Relaxed structures from a DFT study of SiH adsorbed on Mo(110) precovered with 14.3 Si per nm²

They can include metastable forms and reference structures, such as a clean host or a free molecule. Learned potentials proposed many of the starting structures, and made any amorphous part.

A slab (HMo64Si17), relaxed in rev-vdW-DF2 with the first 32 atoms held:
82
Lattice="10.9074 0 0 -3.6358 10.2836 0 0 0 25" pbc="T T F"
Mo 0 0 6
Mo 2.727 0 6
Mo 5.454 0 6
Mo 8.181 0 6
Mo -0.909 2.571 6
Mo 1.818 2.571 6
Mo 4.545 2.571 6
Mo 7.272 2.571 6
Mo -1.818 5.142 6
Mo 0.909 5.142 6
Mo 3.636 5.142 6
Mo 6.363 5.142 6
Mo -2.727 7.713 6
Mo 0 7.713 6
Mo 2.727 7.713 6
Mo 5.454 7.713 6
Mo 0.909 1.285 8.226
Mo 3.636 1.285 8.226
Mo 6.363 1.285 8.226
Mo 9.089 1.285 8.226
Mo 0 3.856 8.226
Mo 2.727 3.856 8.226
Mo 5.454 3.856 8.226
Mo 8.181 3.856 8.226
Mo -0.909 6.427 8.226
Mo 1.818 6.427 8.226
Mo 4.545 6.427 8.226
Mo 7.272 6.427 8.226
Mo -1.818 8.998 8.226
Mo 0.909 8.998 8.226
Mo 3.636 8.998 8.226
Mo 6.363 8.998 8.226
Mo -1.798 5.146 10.443
Mo 3.645 5.135 10.422
Mo 6.367 5.137 10.416
Mo 0.002 7.704 10.44
Mo 2.724 7.731 10.441
Mo 5.453 7.723 10.414
Mo 8.172 7.705 10.449
Mo 5.437 0.004 10.467
Mo 8.165 0.003 10.481
Mo 10.891 0.005 10.457
Mo -0.904 2.576 10.474
Mo 1.818 2.573 10.478
Mo 4.551 2.572 10.473
Mo 7.275 2.569 10.453
Mo 0.92 5.126 10.454
Mo -0.911 10.282 10.47
Mo 6.349 1.269 12.645
Mo 8.154 3.897 12.607
Mo 1.877 6.412 12.623
Mo 4.596 6.415 12.566
Mo 7.311 6.448 12.635
Mo 0.894 1.275 12.67
Mo 9.127 1.268 12.743
Mo 2.725 3.864 12.671
Mo 5.453 3.865 12.71
Mo -0.882 6.434 12.652
Mo -1.818 9.014 12.654
Mo 0.891 8.97 12.661
Mo 3.631 8.988 12.694
Mo 6.321 8.954 12.669
Mo 3.588 1.325 12.766
Mo -0.018 3.847 12.764
Si 5.149 0.183 14.678
Si 7.054 2.851 14.684
Si 3.839 5.207 14.665
Si -3.494 10.038 14.741
Si 7.77 0.508 14.759
Si 1.973 2.588 14.823
Si 1.293 5.08 14.785
Si 4.619 7.589 14.822
Si 1.599 7.695 14.831
Si -0.684 8.018 14.838
Si 2.552 0.104 14.88
Si 4.525 2.839 14.909
Si 9.244 3.98 14.936
Si 8.678 6.238 14.886
Si -0.366 2.023 14.95
Si 6.898 7.752 14.962
Si 3.169 9.018 16.037
H 3.185 9.045 17.536

A slab (HMo64Si17), relaxed in rev-vdW-DF2 with the first 32 atoms held:
82
Lattice="10.9074 0 0 -3.6358 10.2836 0 0 0 25" pbc="T T F"
Mo 0 0 6
Mo 2.727 0 6
Mo 5.454 0 6
Mo 8.181 0 6
Mo -0.909 2.571 6
Mo 1.818 2.571 6
Mo 4.545 2.571 6
Mo 7.272 2.571 6
Mo -1.818 5.142 6
Mo 0.909 5.142 6
Mo 3.636 5.142 6
Mo 6.363 5.142 6
Mo -2.727 7.713 6
Mo 0 7.713 6
Mo 2.727 7.713 6
Mo 5.454 7.713 6
Mo 0.909 1.285 8.226
Mo 3.636 1.285 8.226
Mo 6.363 1.285 8.226
Mo 9.089 1.285 8.226
Mo 0 3.856 8.226
Mo 2.727 3.856 8.226
Mo 5.454 3.856 8.226
Mo 8.181 3.856 8.226
Mo -0.909 6.427 8.226
Mo 1.818 6.427 8.226
Mo 4.545 6.427 8.226
Mo 7.272 6.427 8.226
Mo -1.818 8.998 8.226
Mo 0.909 8.998 8.226
Mo 3.636 8.998 8.226
Mo 6.363 8.998 8.226
Mo -0.006 0.021 10.438
Mo 8.169 0.006 10.447
Mo 7.268 2.567 10.447
Mo -1.793 5.142 10.447
Mo 3.647 5.137 10.448
Mo 6.353 5.133 10.427
Mo 2.732 7.717 10.432
Mo 5.447 7.708 10.409
Mo 8.184 7.699 10.441
Mo 2.719 0.006 10.472
Mo 5.436 0.007 10.461
Mo -0.902 2.569 10.462
Mo 1.828 2.561 10.479
Mo 4.544 2.57 10.489
Mo 0.913 5.136 10.458
Mo -0.001 7.7 10.456
Mo 8.153 3.867 12.584
Mo 1.844 6.424 12.632
Mo 7.301 6.429 12.601
Mo -1.815 9 12.646
Mo 0.903 8.957 12.634
Mo 6.37 8.997 12.571
Mo 0.901 1.275 12.715
Mo 6.372 1.263 12.655
Mo 9.105 1.284 12.738
Mo -0.003 3.834 12.712
Mo 2.704 3.884 12.671
Mo 5.408 3.894 12.736
Mo -0.927 6.414 12.75
Mo 4.611 6.494 12.69
Mo 3.627 8.974 12.657
Mo 3.627 1.316 12.796
Si 7.024 2.957 14.583
Si 8.009 0.053 14.689
Si 5.049 0.171 14.663
Si 3.7 5.24 14.691
Si 6.329 7.529 14.691
Si 7.188 10.018 14.737
Si 1.837 2.651 14.848
Si 9.363 4.34 14.804
Si 1.141 5.13 14.769
Si 2.376 0.146 14.886
Si -0.554 2.12 14.902
Si 4.363 2.879 14.863
Si 1.551 7.776 14.869
Si -0.769 8.083 14.903
Si 8.466 6.496 15.02
Si 3.994 7.744 15.004
Si 6.535 1.255 16.104
H 6.495 1.28 17.603

A slab (HMo64Si17), relaxed in rev-vdW-DF2 with the first 32 atoms held:
82
Lattice="10.9074 0 0 -3.6358 10.2836 0 0 0 25" pbc="T T F"
Mo 0 0 6
Mo 2.727 0 6
Mo 5.454 0 6
Mo 8.181 0 6
Mo -0.909 2.571 6
Mo 1.818 2.571 6
Mo 4.545 2.571 6
Mo 7.272 2.571 6
Mo -1.818 5.142 6
Mo 0.909 5.142 6
Mo 3.636 5.142 6
Mo 6.363 5.142 6
Mo -2.727 7.713 6
Mo 0 7.713 6
Mo 2.727 7.713 6
Mo 5.454 7.713 6
Mo 0.909 1.285 8.226
Mo 3.636 1.285 8.226
Mo 6.363 1.285 8.226
Mo 9.089 1.285 8.226
Mo 0 3.856 8.226
Mo 2.727 3.856 8.226
Mo 5.454 3.856 8.226
Mo 8.181 3.856 8.226
Mo -0.909 6.427 8.226
Mo 1.818 6.427 8.226
Mo 4.545 6.427 8.226
Mo 7.272 6.427 8.226
Mo -1.818 8.998 8.226
Mo 0.909 8.998 8.226
Mo 3.636 8.998 8.226
Mo 6.363 8.998 8.226
Mo 8.17 0.009 10.446
Mo 10.891 0.013 10.447
Mo 0.915 5.136 10.438
Mo 3.647 5.14 10.435
Mo 6.371 5.136 10.433
Mo -2.722 7.72 10.437
Mo 0.001 7.704 10.443
Mo 2.729 7.721 10.424
Mo 5.46 7.706 10.426
Mo 5.439 0.01 10.453
Mo 1.821 2.558 10.463
Mo 4.528 2.553 10.455
Mo 7.279 2.577 10.459
Mo 9.99 2.575 10.473
Mo -1.812 5.157 10.467
Mo -0.914 10.278 10.482
Mo 5.4 3.844 12.64
Mo 1.857 6.423 12.615
Mo 0.894 8.962 12.644
Mo 3.621 8.96 12.645
Mo 6.322 9.022 12.61
Mo 0.919 1.28 12.675
Mo 6.383 1.283 12.651
Mo 9.095 1.295 12.749
Mo -0.002 3.846 12.683
Mo 2.702 3.869 12.662
Mo 8.178 3.876 12.696
Mo -0.891 6.425 12.708
Mo 4.576 6.448 12.664
Mo 7.291 6.477 12.68
Mo -1.83 9.004 12.661
Mo 3.655 1.291 12.788
Si 6.514 4.949 14.518
Si 5.41 0.037 14.702
Si 3.738 5.075 14.7
Si 1.128 5.205 14.725
Si 7.593 2.417 14.771
Si 5.005 2.488 14.841
Si 1.994 2.639 14.786
Si 7.198 10.178 14.755
Si 4.328 10.255 14.769
Si 2.376 0.211 14.855
Si -0.464 2.27 14.875
Si -1.278 4.56 14.869
Si 1.741 7.779 14.868
Si 6.565 7.824 14.871
Si -0.541 8.241 14.869
Si -2.247 6.714 14.983
Si 4.162 7.67 14.953
H 6.492 5.061 16.014

A slab (HMo64Si17), relaxed in rev-vdW-DF2 with the first 32 atoms held:
82
Lattice="10.9074 0 0 -3.6358 10.2836 0 0 0 25" pbc="T T F"
Mo 0 0 6
Mo 2.727 0 6
Mo 5.454 0 6
Mo 8.181 0 6
Mo -0.909 2.571 6
Mo 1.818 2.571 6
Mo 4.545 2.571 6
Mo 7.272 2.571 6
Mo -1.818 5.142 6
Mo 0.909 5.142 6
Mo 3.636 5.142 6
Mo 6.363 5.142 6
Mo -2.727 7.713 6
Mo 0 7.713 6
Mo 2.727 7.713 6
Mo 5.454 7.713 6
Mo 0.909 1.285 8.226
Mo 3.636 1.285 8.226
Mo 6.363 1.285 8.226
Mo 9.089 1.285 8.226
Mo 0 3.856 8.226
Mo 2.727 3.856 8.226
Mo 5.454 3.856 8.226
Mo 8.181 3.856 8.226
Mo -0.909 6.427 8.226
Mo 1.818 6.427 8.226
Mo 4.545 6.427 8.226
Mo 7.272 6.427 8.226
Mo -1.818 8.998 8.226
Mo 0.909 8.998 8.226
Mo 3.636 8.998 8.226
Mo 6.363 8.998 8.226
Mo -1.806 5.142 10.435
Mo 0.915 5.132 10.444
Mo 6.36 5.132 10.427
Mo -0.002 7.708 10.45
Mo 2.72 7.725 10.427
Mo 5.445 7.715 10.409
Mo 8.174 7.7 10.444
Mo 5.429 0.014 10.472
Mo 8.171 0.012 10.456
Mo 10.899 0.015 10.454
Mo 1.827 2.567 10.472
Mo 4.539 2.572 10.497
Mo 7.27 2.57 10.45
Mo 9.992 2.569 10.463
Mo 3.651 5.141 10.452
Mo -0.901 10.28 10.479
Mo 0.921 1.272 12.634
Mo 8.186 3.9 12.614
Mo 1.832 6.444 12.614
Mo 7.274 6.449 12.618
Mo 4.583 6.451 12.644
Mo 3.607 8.992 12.647
Mo 6.336 8.987 12.597
Mo 6.381 1.274 12.655
Mo -0.031 3.829 12.718
Mo 5.491 3.841 12.724
Mo 2.703 3.88 12.661
Mo -0.924 6.435 12.686
Mo -1.826 9 12.673
Mo 0.891 8.953 12.674
Mo 9.103 1.282 12.768
Mo 3.66 1.297 12.853
Si 4.093 4.993 14.594
Si 0.999 5.225 14.638
Si 5.376 0.024 14.748
Si 2.119 2.407 14.744
Si 7.451 2.624 14.683
Si 7.289 10.011 14.724
Si 7.867 0.117 14.809
Si 6.495 7.668 14.809
Si -0.305 2.091 14.877
Si 5.034 2.509 14.898
Si 9.396 4.189 14.918
Si 8.501 6.382 14.949
Si 4.122 7.722 14.891
Si 1.675 7.755 14.886
Si -0.673 7.944 14.894
Si -1.165 10.269 14.905
Si 2.537 4.223 16.135
H 2.571 4.271 17.635
